Relaxed structures from a DFT study of the reaction Si-O + H2O → Si-OH + H-O of one molecule with one Si-O bond in amorphous SiO2 of ordinary density, built by bond switching

They can include metastable forms, forms that only their symmetry keeps from distorting, and reference structures, such as a clean host or a free molecule. Many lattices were held, and may come from another functional. Learned potentials proposed many of the starting structures, and made any amorphous part.

A cell of the film with the gas or its products, at a minimum along the reaction's path (2 H, 73 O and 36 Si atoms), relaxed in r2SCAN+rVV10:
111
Lattice="11.6134 0.1651 0.2211 0.1657 11.8812 -0.0289 0.2211 -0.0281 11.6669" pbc="T T T"
Si 5.843 10.876 0.451
O 10.508 6.311 0.675
Si 1.132 9.768 0.979
Si 11.576 2.946 1.056
Si 9.52 5.136 1.134
O 11.677 8.719 1.09
O 7.269 11.184 1.135
O 4.496 2.32 1.22
O 11.195 1.397 1.271
O 6.425 4.464 1.524
O 2.516 9.168 1.498
O 1.342 3.116 1.613
O 4.829 10.383 1.594
O 10.419 3.902 1.669
O 9.711 11.405 2.008
O 0.643 10.858 2.061
O 8.566 5.743 2.303
Si 8.173 11.72 2.345
Si 10.934 0.258 2.38
Si 3.794 9.458 2.419
O 7.834 1.443 2.554
O 4.368 7.971 2.715
Si 4.262 2.178 2.802
Si 7.181 5.069 2.832
O 3.397 0.831 3.054
Si 1.773 3.618 3.096
O 1.505 5.198 3.214
O 3.365 3.426 3.296
O 6.174 6.099 3.532
O 6.61 8.673 3.586
O 5.606 2.112 3.692
O 11.541 7.432 3.742
O 7.773 10.98 3.739
Si 7.214 2.265 3.812
O 7.581 3.831 3.787
Si 5.499 7.536 3.783
O 3.421 10.247 3.809
O 10.922 0.918 3.852
O 9.175 8.744 3.852
O 0.963 2.748 4.209
Si 1.045 6.328 4.257
Si 7.795 9.466 4.302
Si 3.237 11.786 4.314
Si 10.206 7.778 4.601
Si 0.373 1.317 4.715
O 2.262 7.262 4.765
O 1.571 0.23 4.874
O 7.876 1.609 5.125
O 9.546 6.352 5.084
O 4.851 7.577 5.262
O 4.099 0.325 5.517
O 0.357 5.577 5.524
Si 3.392 7.369 5.919
O 10.704 8.555 5.943
O 7.534 9.384 5.897
O 11.19 1.668 6.33
Si 10.415 5.594 6.253
O 10.124 4.057 6.523
Si 7.704 1.241 6.683
O 3.387 5.929 6.675
Si 4.864 0.457 6.927
O 7.485 5.074 6.899
O 3.126 8.617 6.94
O 6.123 1.506 6.98
O 8.159 11.579 7.063
Si 7.16 10.298 7.178
O 5.635 10.861 7.175
Si 10.3 2.646 7.272
H 6.794 5.644 7.269
O 8.783 2.106 7.521
H 7.513 4.316 7.499
Si 10.859 8.034 7.465
O 10.313 6.508 7.595
O 0.797 7.888 7.666
O 4.131 3.66 7.914
Si 3.853 5.243 8.048
O 3.854 1.001 8.063
Si 2.058 8.756 8.161
O 10.002 9.037 8.38
O 5.211 6.017 8.537
O 7.276 9.458 8.532
O 1.58 10.255 8.568
O 11.039 2.793 8.697
Si 3.608 2.412 8.823
O 2.029 2.649 8.966
O 2.741 5.495 9.213
Si 0.588 2.216 9.518
O 2.696 8.121 9.503
O 0.64 0.624 9.736
Si 0.844 10.922 9.868
Si 10.183 9.191 9.976
Si 5.67 6.288 10.081
O 6.813 7.403 10.087
Si 7.254 8.946 10.052
O 4.355 2.413 10.259
Si 2.822 6.714 10.291
O 10.916 10.596 10.258
O 11.132 7.955 10.421
O 6.329 4.941 10.627
O 8.738 9.12 10.679
O 0.32 2.988 10.914
O 4.325 6.667 10.931
O 6.209 9.728 10.979
O 1.61 10.466 11.218
O 6.808 2.55 11.342
O 1.611 6.572 11.345
O 5.39 0.284 11.368
Si 5.317 1.887 11.449
O 8.753 4.5 11.637
Si 7.175 4.095 11.694
Si 11.753 7.39 11.805

A cell of the film with the gas or its products, at a minimum along the reaction's path (2 H, 73 O and 36 Si atoms), relaxed in r2SCAN+rVV10:
111
Lattice="11.6134 0.1651 0.2211 0.1657 11.8812 -0.0289 0.2211 -0.0281 11.6669" pbc="T T T"
Si 5.875 10.649 0.347
O 10.292 6.273 0.582
Si 11.578 2.929 0.968
Si 9.378 5.034 1.022
Si 1.063 9.671 1.008
O 7.3 11.036 1
O 4.513 2.043 1.113
O 11.646 8.582 1.143
O 11.318 1.361 1.239
O 1.306 3.229 1.518
O 10.343 3.832 1.524
O 6.308 4.262 1.463
O 2.496 9.12 1.463
O 4.855 10.281 1.54
O 9.723 11.43 1.874
O 0.59 10.757 2.104
O 8.411 5.664 2.165
Si 8.169 11.661 2.197
Si 10.949 0.232 2.33
O 7.764 1.383 2.375
Si 3.778 9.417 2.382
Si 4.252 2.046 2.689
Si 7.035 5.006 2.712
O 4.368 7.957 2.74
O 3.305 0.765 2.962
Si 1.823 3.614 3.004
O 3.414 3.358 3.111
O 1.654 5.2 3.223
O 6.037 6.019 3.445
O 6.751 8.514 3.516
O 5.588 1.98 3.599
Si 7.187 2.234 3.636
O 7.803 10.9 3.591
O 7.473 3.813 3.689
O 10.904 0.921 3.787
Si 5.524 7.513 3.77
O 11.727 7.458 3.791
O 9.329 8.733 3.786
O 3.401 10.209 3.764
O 1.017 2.711 4.101
Si 7.902 9.399 4.194
Si 3.196 11.748 4.247
Si 1.206 6.311 4.288
Si 0.38 1.304 4.633
Si 10.344 7.783 4.583
O 1.537 0.18 4.819
O 8.013 1.743 4.91
O 2.411 7.201 4.879
O 9.69 6.326 4.995
O 4.958 7.634 5.287
O 4.08 0.349 5.395
O 0.494 5.514 5.514
O 7.671 9.354 5.796
Si 3.542 7.354 6.025
O 10.767 8.512 5.974
Si 10.542 5.546 6.164
O 11.221 1.67 6.254
Si 7.785 1.372 6.447
O 10.148 4.034 6.391
O 8.345 11.711 6.554
Si 4.963 0.485 6.731
O 6.193 1.57 6.732
O 3.668 5.919 6.779
Si 7.381 10.486 6.928
O 5.809 10.916 6.881
O 3.2 8.526 7.116
Si 10.331 2.646 7.191
O 8.801 2.162 7.421
O 10.353 6.397 7.531
Si 10.905 7.926 7.478
O 0.844 7.737 7.685
O 3.989 0.975 7.916
O 4.227 3.648 8.031
Si 3.935 5.223 8.195
Si 2.059 8.606 8.289
O 9.997 8.85 8.413
O 7.726 10.088 8.429
H 7.66 9.101 8.471
O 11.088 2.787 8.605
H 6.504 7.232 8.56
O 1.495 10.084 8.661
Si 3.667 2.305 8.773
O 2.07 2.447 8.891
O 5.168 6.072 8.921
O 7.241 7.75 8.933
O 2.669 5.383 9.212
Si 0.596 2.109 9.434
O 0.496 0.513 9.655
O 2.639 7.95 9.665
Si 0.688 10.816 9.886
Si 10.116 9.025 10.005
O 4.363 2.175 10.218
O 10.751 10.486 10.278
Si 2.671 6.497 10.401
O 11.217 7.906 10.413
Si 7.23 8.215 10.509
O 6.045 4.462 10.634
Si 5.47 5.947 10.55
O 0.35 2.908 10.82
O 8.751 8.67 10.808
O 6.252 9.401 10.973
O 4.049 6.285 11.248
O 6.62 6.885 11.214
O 5.553 11.878 11.166
O 6.858 2.217 11.334
O 1.444 10.413 11.257
Si 5.339 1.594 11.354
O 1.433 6.314 11.404
O 8.616 4.336 11.549
Si 7.087 3.789 11.664
Si 11.657 7.28 11.83

A cell of the film after the reaction (2 H, 73 O and 36 Si atoms), relaxed in r2SCAN+rVV10:
111
Lattice="11.6134 0.1651 0.2211 0.1657 11.8812 -0.0289 0.2211 -0.0281 11.6669" pbc="T T T"
Si 5.872 10.727 0.42
O 10.499 6.218 0.61
Si 11.575 2.841 1.018
Si 1.117 9.671 0.953
Si 9.513 5.045 1.069
O 11.666 8.616 1.083
O 7.298 10.988 1.139
O 4.552 2.166 1.22
O 11.179 1.298 1.252
O 2.519 9.08 1.439
O 6.404 4.418 1.453
O 1.342 3.008 1.576
O 10.416 3.812 1.604
O 4.829 10.287 1.56
O 0.651 10.762 2.043
O 9.717 11.303 2.028
O 8.569 5.668 2.237
Si 10.941 0.163 2.373
Si 3.79 9.361 2.378
Si 8.168 11.584 2.353
O 7.79 1.312 2.508
O 4.372 7.88 2.692
Si 4.293 2.068 2.799
Si 7.174 5.009 2.755
Si 1.799 3.515 3.046
O 3.431 0.73 3.08
O 3.392 3.334 3.235
O 1.531 5.098 3.157
O 6.204 6.045 3.496
O 5.621 2.036 3.716
O 7.579 3.761 3.693
O 11.509 7.278 3.708
O 6.567 8.638 3.683
O 10.963 0.828 3.841
Si 7.232 2.19 3.758
Si 5.491 7.462 3.78
O 3.402 10.134 3.77
O 7.794 10.886 3.776
O 9.139 8.614 3.859
O 1.009 2.651 4.177
Si 1.039 6.198 4.213
Si 3.269 11.661 4.322
Si 7.799 9.381 4.383
Si 10.182 7.64 4.574
Si 0.42 1.227 4.699
O 2.229 7.14 4.765
O 1.611 0.138 4.884
O 7.967 1.625 5.068
O 9.527 6.212 5.077
O 4.822 7.433 5.251
O 4.153 0.117 5.528
O 0.364 5.397 5.462
Si 3.366 7.238 5.915
O 10.726 8.397 5.91
O 7.614 9.249 5.984
Si 10.439 5.444 6.207
O 11.242 1.602 6.31
O 10.033 3.938 6.492
Si 7.763 1.127 6.585
O 3.376 5.806 6.686
O 8.224 11.453 6.803
Si 4.941 0.313 6.924
O 6.184 1.378 6.897
O 3.118 8.489 6.94
Si 10.309 2.537 7.25
Si 7.263 10.189 7.313
O 5.72 10.743 7.255
Si 10.869 7.878 7.43
O 8.836 1.914 7.517
O 10.334 6.347 7.558
O 0.797 7.746 7.652
H 6.478 7.852 7.894
O 3.934 0.915 8.036
O 4.192 3.587 7.962
Si 3.883 5.167 8.071
Si 2.047 8.625 8.162
O 6.87 8.662 8.259
O 9.965 8.853 8.335
O 5.202 6.025 8.55
O 1.54 10.121 8.544
O 11.077 2.747 8.653
Si 3.66 2.305 8.819
O 2.069 2.497 8.943
O 7.703 10.47 8.996
O 2.752 5.388 9.227
H 8.315 11.172 9.25
Si 0.607 2.109 9.472
O 2.687 8.007 9.511
O 0.569 0.509 9.66
Si 0.778 10.809 9.819
Si 10.174 9.02 9.934
Si 7.24 8.847 9.961
Si 5.667 6.193 10.121
O 6.823 7.273 10.248
O 10.84 10.476 10.172
O 4.373 2.275 10.273
Si 2.829 6.602 10.31
O 11.209 7.862 10.379
O 6.277 4.78 10.555
O 8.741 8.847 10.622
O 0.344 2.865 10.876
O 6.189 9.582 10.942
O 4.315 6.549 10.973
O 1.53 10.373 11.182
O 5.474 0.158 11.341
O 6.844 2.435 11.33
Si 5.361 1.754 11.44
O 1.621 6.462 11.367
Si 7.165 3.999 11.636
O 8.74 4.414 11.577
Si 11.767 7.29 11.788

A cell of the film with the gas or its products, at a minimum along the reaction's path (2 H, 73 O and 36 Si atoms), relaxed in r2SCAN+rVV10:
111
Lattice="11.7756 0.2864 0.1297 0.2856 11.2206 -0.2458 0.1298 -0.2514 12.2346" pbc="T T T"
O 3.181 4.229 -0.013
Si 11.534 8.234 0.122
O 10.235 9.176 0.326
O 1.059 2.755 0.414
O 9.578 4.523 0.368
O 0.328 0.294 0.692
O 6.534 5.316 0.682
O 5.43 10.944 0.771
O 3.471 1.763 0.924
Si 2.545 3.094 0.951
Si 8.824 9.664 0.968
O 8.558 2.269 1.218
O 0.808 7.992 1.225
Si 4.576 1 1.833
O 9.079 11.04 1.76
O 8.254 8.609 2.05
O 5.803 2.002 2.165
O 2.675 6.319 2.182
Si 0.039 0.35 2.305
Si 6.278 5.283 2.268
Si 9.021 1.342 2.439
O 2.486 3.683 2.459
Si 1.34 7.159 2.49
O 4.772 4.89 2.601
O 10.583 1.656 2.743
O 11.58 10.438 2.755
O 0.19 6.064 2.86
O 6.65 6.72 2.875
O 7.148 4.119 2.991
Si 3.231 5.026 2.982
O 1.342 0.813 3.126
O 9.257 6.387 3.111
O 3.929 0.555 3.245
Si 8.036 7.48 3.18
Si 6.679 2.615 3.372
O 8.042 1.775 3.65
O 1.685 8.13 3.731
Si 10.659 6.744 3.842
O 10.612 8.361 3.948
Si 2.583 0.559 4.137
Si 10.915 9.918 4.139
O 9.537 10.659 4.524
O 3.052 5.171 4.569
O 2.795 10.338 4.62
O 5.819 2.579 4.747
H 7.968 4.679 4.716
O 7.943 8.076 4.668
Si 1.742 9.175 4.962
O 2.577 1.696 5.288
O 10.83 6.11 5.296
O 12.037 10.119 5.29
O 7.983 5.051 5.61
O 6.831 0.306 5.718
Si 8.602 10.942 5.82
Si 6.092 1.704 6.09
H 7.539 4.404 6.181
Si 3.173 5.221 6.173
Si 7.981 8.061 6.285
O 2.143 8.418 6.318
O 4.312 6.277 6.628
Si 3.197 2.127 6.723
O 8.337 9.6 6.674
O 4.682 1.464 6.846
O 3.389 3.735 6.766
O 1.804 5.809 6.79
Si 10.565 6.525 6.833
O 6.567 7.553 6.835
O 9.14 0.85 6.906
O 7.14 2.552 7.005
O 9.112 7.174 7
Si 1.452 7.315 7.282
O 11.616 7.67 7.329
Si 5.548 6.6 7.616
O 10.781 5.194 7.685
Si 8.404 1.939 7.843
O 2.235 1.643 7.949
O 6.067 5.095 8.02
O 9.28 3.172 8.355
O 2.034 7.585 8.746
Si 10.512 4.107 8.818
O 11.787 3.13 8.953
O 5.191 7.437 8.966
O 7.81 1.085 9.088
Si 1.429 2.208 9.246
Si 5.861 4.434 9.488
O 5.97 2.832 9.685
O 2.324 3.381 9.875
O 4.418 4.917 10.031
O 10.198 4.934 10.172
Si 7.073 1.813 10.327
Si 2.114 7.425 10.341
O 1.16 1.081 10.415
O 7.031 5.109 10.35
Si 5.077 8.056 10.457
O 5.656 9.566 10.576
Si 3.022 4.533 10.733
O 2.099 5.854 10.763
O 3.506 8.071 10.865
O 0.791 8.135 10.953
O 8.195 2.696 11.073
O 6.419 0.707 11.28
O 5.966 7.202 11.526
Si 9.925 5.558 11.644
O 10.675 1.986 11.697
Si 7.048 6.014 11.668
Si 6.457 10.457 11.666
O 8.595 6.505 11.758
Si 0.436 1.294 11.866
O 11.154 6.458 12.144
O 7.849 9.712 12.052
Si 9.338 2.753 12.197

A cell of the film after the reaction (2 H, 73 O and 36 Si atoms), relaxed in r2SCAN+rVV10:
111
Lattice="11.7756 0.2864 0.1297 0.2856 11.2206 -0.2458 0.1298 -0.2514 12.2346" pbc="T T T"
O 3.125 4.115 0.058
Si 11.586 8.128 0.141
O 10.267 9.044 0.334
O 1.068 2.609 0.425
O 9.593 4.42 0.364
O 0.383 0.161 0.593
O 6.603 5.259 0.642
O 5.486 10.827 0.655
O 3.511 1.627 0.881
Si 8.844 9.545 0.939
Si 2.551 2.927 0.981
O 8.597 2.171 1.183
O 0.835 7.882 1.258
O 9.101 10.952 1.669
Si 4.652 0.87 1.757
O 5.865 1.886 2.099
O 8.211 8.566 2.054
Si 0.119 0.24 2.211
Si 6.29 5.223 2.222
O 2.59 6.135 2.157
Si 9.077 1.236 2.396
O 2.528 3.491 2.499
O 4.769 4.813 2.484
Si 1.308 7.023 2.526
O 10.654 1.536 2.649
O 11.683 10.319 2.654
O 7.149 4.06 2.942
Si 3.244 4.884 2.938
O 6.593 6.665 2.872
O 1.428 0.694 3.04
O 11.882 6.291 3.072
O 9.18 6.389 3.138
O 4.016 0.401 3.169
Si 7.95 7.47 3.208
Si 6.731 2.546 3.3
O 8.096 1.71 3.593
O 1.7 7.97 3.772
Si 10.568 6.752 3.876
O 10.566 8.373 3.957
Si 2.668 0.417 4.058
Si 10.988 9.912 4.058
O 9.704 10.851 4.339
O 3.104 5.074 4.52
O 2.877 10.189 4.529
O 5.864 2.485 4.673
O 7.848 8.096 4.685
Si 1.784 9.088 4.936
O 0.33 9.813 5.082
O 2.675 1.526 5.237
O 10.61 6.133 5.349
Si 8.846 11.078 5.702
O 6.984 0.307 5.784
Si 6.191 1.716 6.061
Si 3.035 5.128 6.118
Si 7.967 8.31 6.301
O 2.135 8.39 6.339
H 7.301 5.652 6.462
O 6.706 6.416 6.479
O 8.879 9.677 6.472
O 1.632 5.772 6.595
Si 3.237 2.028 6.673
O 3.216 3.644 6.712
O 4.126 6.168 6.71
O 9.322 1.026 6.784
O 4.775 1.492 6.828
O 7.235 2.62 6.923
Si 10.442 6.627 6.878
O 6.549 8.767 6.969
O 8.966 7.244 7.058
Si 1.382 7.257 7.217
H 6.499 9.692 7.24
O 11.551 7.743 7.281
Si 5.485 6.201 7.563
O 10.699 5.309 7.747
Si 8.491 2.006 7.763
O 2.307 1.518 7.917
O 5.753 4.671 8.059
O 9.351 3.201 8.369
O 1.952 7.361 8.704
O 11.915 3.171 8.808
Si 10.604 4.116 8.8
O 5.394 7.205 8.837
O 7.864 1.079 8.945
Si 1.496 2.156 9.179
Si 5.806 4.221 9.6
O 5.921 2.63 9.818
O 2.432 3.278 9.853
O 10.37 4.825 10.222
O 1.163 1.038 10.338
Si 7.151 1.666 10.274
O 4.48 4.835 10.274
O 7.073 4.96 10.266
Si 2.129 7.276 10.294
Si 5.169 7.876 10.305
O 5.718 9.402 10.448
O 3.585 7.891 10.664
Si 3.025 4.421 10.807
O 2.086 5.727 10.782
O 8.247 2.574 11.024
O 0.86 8.027 10.976
O 6.591 0.475 11.168
O 6.041 7.079 11.423
O 10.706 1.894 11.649
Si 7.116 5.891 11.583
Si 6.521 10.265 11.569
Si 9.998 5.454 11.659
O 8.66 6.39 11.664
Si 0.461 1.19 11.804
O 7.888 9.502 11.989
Si 9.371 2.653 12.165
O 11.21 6.347 12.2

A cell of the film with the gas or its products, at a minimum along the reaction's path (2 H, 73 O and 36 Si atoms), relaxed in r2SCAN+rVV10:
111
Lattice="11.4902 0.0023 0.0494 0.0017 11.7105 0.0344 0.0495 0.0341 11.5699" pbc="T T T"
O 4.971 4.163 0.321
O 2.554 5.808 0.296
O 0.705 7.615 0.327
Si 6.046 7.596 0.286
Si 1.268 2.062 0.427
Si 4.351 2.661 0.422
O 2.762 2.662 0.662
O 1.314 0.506 0.899
O 5.109 6.669 1.218
O 7.107 8.382 1.181
O 0.227 2.985 1.269
Si 8.158 4.196 1.255
Si 1.537 6.586 1.299
Si 6.811 1.49 1.484
O 5.245 1.97 1.621
O 7.928 2.644 1.605
Si 5.343 5.122 1.583
O 9.627 4.654 1.724
O 6.926 4.994 1.964
O 0.6 5.491 2.042
O 9.269 9.352 2.069
Si 11.106 4.209 2.205
O 2.381 7.465 2.393
Si 1.251 11.54 2.394
Si 7.843 8.737 2.544
O 2.16 10.191 2.578
O 7.137 0.51 2.702
O 4.345 4.676 2.748
O 11.193 11.104 2.686
O 0.158 8.511 2.841
Si 10.534 9.657 3.002
Si 1.727 8.726 3.178
O 1.718 0.997 3.363
O 7.997 7.431 3.483
O 7.053 9.79 3.472
O 10.915 3.733 3.751
Si 7.136 11.294 4.048
Si 4.196 4.203 4.272
O 3.369 2.824 4.353
O 10.06 9.616 4.537
O 8.353 3.665 4.616
Si 2.43 1.568 4.688
O 5.686 3.987 4.847
O 1.908 8.738 4.784
O 5.812 11.536 4.932
Si 9.921 3.551 5.024
O 3.356 5.388 4.968
Si 8.31 7.137 5.033
O 8.461 11.562 4.965
O 9.905 6.869 5.118
O 3.279 0.369 5.332
Si 7.126 4.274 5.5
O 7.429 5.871 5.533
Si 9.784 10.81 5.574
O 1.28 2.018 5.728
O 0.899 6.151 5.749
O 4.118 9.601 5.744
O 10.11 2.143 5.754
Si 4.52 11.18 5.818
O 11.165 11.622 5.801
O 7.852 8.325 6.04
O 10.319 4.59 6.202
Si 2.433 5.865 6.191
Si 10.834 6.113 6.204
Si 2.748 8.832 6.168
Si 11.395 1.402 6.362
H 6.094 6.561 6.711
O 3.01 7.312 6.695
O 7.138 3.606 6.972
O 9.524 10.133 7.009
O 2.45 4.689 7.288
Si 8.248 9.211 7.344
O 5.505 6.215 7.396
O 2.001 9.615 7.387
O 4.798 11.467 7.387
H 4.812 6.879 7.503
O 10.573 6.778 7.652
O 7.087 10.263 7.654
O 4.649 3.262 7.8
O 11.436 1.488 7.979
Si 6.2 3.316 8.258
Si 3.167 3.645 8.3
O 2.397 2.236 8.4
Si 5.675 10.515 8.354
O 8.591 8.286 8.606
O 5.032 9.033 8.553
Si 9.506 6.976 8.854
Si 1.169 1.379 9
O 6.683 1.909 8.95
O 8.533 5.708 8.971
Si 1.712 9.929 8.968
O 1.51 11.512 9.165
O 6.31 4.447 9.391
O 0.474 9.038 9.534
O 1.354 6.49 9.647
O 3.104 4.419 9.729
O 3.896 6.952 9.769
O 5.79 11.268 9.767
Si 4.235 8.531 9.87
O 2.928 9.465 9.94
Si 7.422 5.35 10.09
Si 6.077 1.071 10.206
Si 2.755 5.902 10.249
O 10.325 7.145 10.233
Si 0.37 7.613 10.321
O 0.834 2.033 10.447
O 4.705 1.845 10.641
O 6.829 6.71 10.744
O 8.137 4.471 11.237
O 5.153 8.744 11.171
O 7.005 0.939 11.536

A cell of the film with the gas or its products, at a minimum along the reaction's path (2 H, 73 O and 36 Si atoms), relaxed in r2SCAN+rVV10:
111
Lattice="11.4902 0.0023 0.0494 0.0017 11.7105 0.0344 0.0495 0.0341 11.5699" pbc="T T T"
O 4.977 4.169 0.316
O 2.574 5.831 0.277
O 0.714 7.623 0.318
Si 6.054 7.595 0.287
Si 1.275 2.066 0.42
Si 4.354 2.667 0.427
O 2.764 2.676 0.662
O 1.329 0.509 0.888
O 5.12 6.668 1.221
O 7.113 8.39 1.172
O 0.227 2.98 1.261
Si 8.161 4.188 1.253
Si 1.546 6.592 1.286
Si 6.814 1.494 1.495
O 5.25 1.98 1.627
O 7.94 2.64 1.619
Si 5.351 5.121 1.584
O 9.634 4.66 1.691
O 6.934 4.993 1.961
O 0.611 5.486 2.017
O 9.273 9.36 2.058
Si 11.108 4.211 2.19
O 2.387 7.463 2.386
Si 1.262 11.54 2.381
Si 7.85 8.742 2.539
O 2.169 10.19 2.557
O 7.137 0.515 2.712
O 4.353 4.67 2.745
O 11.202 11.107 2.668
O 0.163 8.513 2.825
Si 10.541 9.662 2.988
Si 1.731 8.729 3.164
O 1.728 0.99 3.357
O 8.004 7.438 3.476
O 7.056 9.794 3.463
O 10.901 3.743 3.735
Si 7.141 11.292 4.053
O 3.377 2.815 4.346
Si 4.199 4.199 4.27
O 10.072 9.622 4.523
O 8.34 3.658 4.614
Si 2.438 1.562 4.683
O 1.909 8.753 4.769
O 5.681 3.987 4.858
O 5.816 11.53 4.936
Si 9.909 3.555 5.012
O 3.349 5.383 4.954
Si 8.295 7.143 5.033
O 8.465 11.555 4.973
O 9.896 6.896 5.133
O 3.282 0.362 5.334
Si 7.123 4.29 5.506
O 7.432 5.874 5.51
Si 9.794 10.803 5.572
O 1.286 2.017 5.719
O 10.118 2.147 5.741
O 0.894 6.145 5.73
O 4.123 9.595 5.745
Si 4.525 11.174 5.819
O 11.17 11.623 5.799
O 7.834 8.349 6.022
O 10.308 4.595 6.186
Si 2.428 5.867 6.176
Si 10.83 6.115 6.194
Si 2.745 8.83 6.157
Si 11.399 1.405 6.353
O 3 7.312 6.674
H 5.461 6.925 6.793
O 7.15 3.597 6.97
O 9.544 10.112 7.003
O 2.445 4.687 7.275
Si 8.255 9.206 7.334
O 5.498 6.146 7.363
O 1.999 9.618 7.374
O 4.809 11.462 7.387
O 10.591 6.763 7.656
O 7.116 10.279 7.668
O 4.653 3.267 7.795
O 11.442 1.488 7.972
H 4.99 6.396 8.151
Si 6.206 3.327 8.25
Si 3.166 3.644 8.283
O 2.403 2.234 8.391
Si 5.698 10.524 8.355
O 8.589 8.263 8.586
O 5.067 9.035 8.552
Si 9.517 6.966 8.849
Si 1.175 1.379 8.992
O 6.689 1.937 8.972
O 8.558 5.691 8.989
Si 1.715 9.931 8.953
O 1.527 11.514 9.159
O 6.293 4.492 9.36
O 0.472 9.055 9.53
O 1.376 6.521 9.632
O 3.108 4.427 9.711
O 3.934 6.937 9.726
O 5.799 11.281 9.767
Si 4.25 8.531 9.852
O 2.932 9.443 9.917
Si 7.431 5.345 10.091
Si 6.081 1.083 10.215
Si 2.765 5.911 10.231
O 10.336 7.153 10.228
Si 0.377 7.628 10.313
O 0.844 2.036 10.439
O 4.703 1.846 10.649
O 6.839 6.708 10.743
O 8.11 4.433 11.23
O 5.147 8.731 11.168
O 7.006 0.944 11.546

A cell of the film with the gas or its products, at a minimum along the reaction's path (2 H, 73 O and 36 Si atoms), relaxed in r2SCAN+rVV10:
111
Lattice="11.4902 0.0023 0.0494 0.0017 11.7105 0.0344 0.0495 0.0341 11.5699" pbc="T T T"
O 5.006 4.113 0.184
O 2.535 5.793 0.217
O 0.709 7.635 0.205
Si 1.292 2.042 0.341
Si 4.388 2.613 0.325
Si 6.095 8.009 0.454
O 2.801 2.597 0.594
O 1.238 0.492 0.815
O 5.404 6.606 0.876
Si 8.139 4.173 1.114
O 7.95 2.572 1.246
O 0.264 2.986 1.167
Si 1.497 6.588 1.193
Si 6.84 1.402 1.358
Si 5.417 5.11 1.415
O 5.29 1.928 1.519
O 9.617 4.57 1.59
O 6.315 8.836 1.824
O 0.546 5.502 1.917
O 6.919 4.814 1.975
Si 11.099 4.191 2.091
O 8.973 9.26 2.185
O 2.28 7.473 2.316
Si 1.076 11.503 2.29
O 1.991 10.167 2.466
O 11.007 11.048 2.496
O 4.332 4.793 2.563
O 7.19 0.517 2.669
O 11.482 8.491 2.84
Si 7.538 8.841 2.853
Si 10.343 9.628 2.953
Si 1.576 8.716 3.092
O 1.525 0.926 3.314
O 10.924 3.741 3.644
O 7.654 7.413 3.611
O 3.281 2.808 4.033
Si 4.145 4.181 4.039
O 7.129 9.911 3.971
Si 7.161 11.499 4.163
O 8.353 3.635 4.434
Si 2.356 1.581 4.529
O 9.995 9.718 4.521
O 5.624 3.905 4.643
O 1.832 8.747 4.684
O 3.302 5.308 4.819
O 5.784 0.107 4.922
Si 9.912 3.561 4.903
O 8.495 0.089 5.019
O 9.767 6.817 4.993
Si 8.145 7.009 5.092
O 3.238 0.437 5.229
Si 7.07 4.117 5.326
O 4.088 9.667 5.542
O 1.274 2.079 5.626
O 7.343 5.693 5.605
O 0.869 6.139 5.617
Si 9.75 10.881 5.596
O 10.124 2.172 5.656
Si 4.478 11.248 5.723
O 11.16 11.64 5.853
Si 2.416 5.857 6.041
Si 2.763 8.828 6.012
O 10.286 4.601 6.089
Si 10.791 6.13 6.053
O 7.806 8.16 6.168
Si 11.404 1.458 6.297
O 3.054 7.293 6.481
O 7.074 3.215 6.679
O 9.448 10.116 6.982
O 2.487 4.71 7.183
O 2.025 9.577 7.262
O 4.705 11.39 7.323
Si 8.209 9.163 7.36
O 10.576 6.857 7.484
O 4.678 3.275 7.696
O 7.035 10.21 7.659
O 11.451 1.589 7.912
Si 6.233 2.943 8.029
Si 3.182 3.637 8.185
O 2.441 2.214 8.287
Si 5.576 10.418 8.275
O 4.97 8.922 8.448
O 8.605 8.259 8.648
O 6.547 1.494 8.709
Si 9.554 6.934 8.734
O 8.675 5.595 8.778
Si 1.688 9.905 8.825
Si 1.197 1.38 8.898
O 1.486 11.495 9.011
O 6.681 3.928 9.192
O 0.439 9.013 9.381
O 1.354 6.468 9.541
O 3.117 4.396 9.629
H 5.477 6.248 9.636
O 6.426 6.43 9.75
O 3.876 6.909 9.7
O 5.589 11.079 9.745
Si 7.455 5.186 9.759
Si 4.188 8.505 9.802
O 2.867 9.42 9.831
Si 5.994 0.869 10.12
O 10.359 7.066 10.119
Si 2.725 5.863 10.17
Si 0.374 7.604 10.201
O 0.899 2.028 10.351
O 4.718 1.793 10.54
H 7.767 8.12 10.451
O 5.028 8.786 11.131
O 8.054 4.771 11.185
O 6.942 0.733 11.443
O 7.638 8.052 11.408
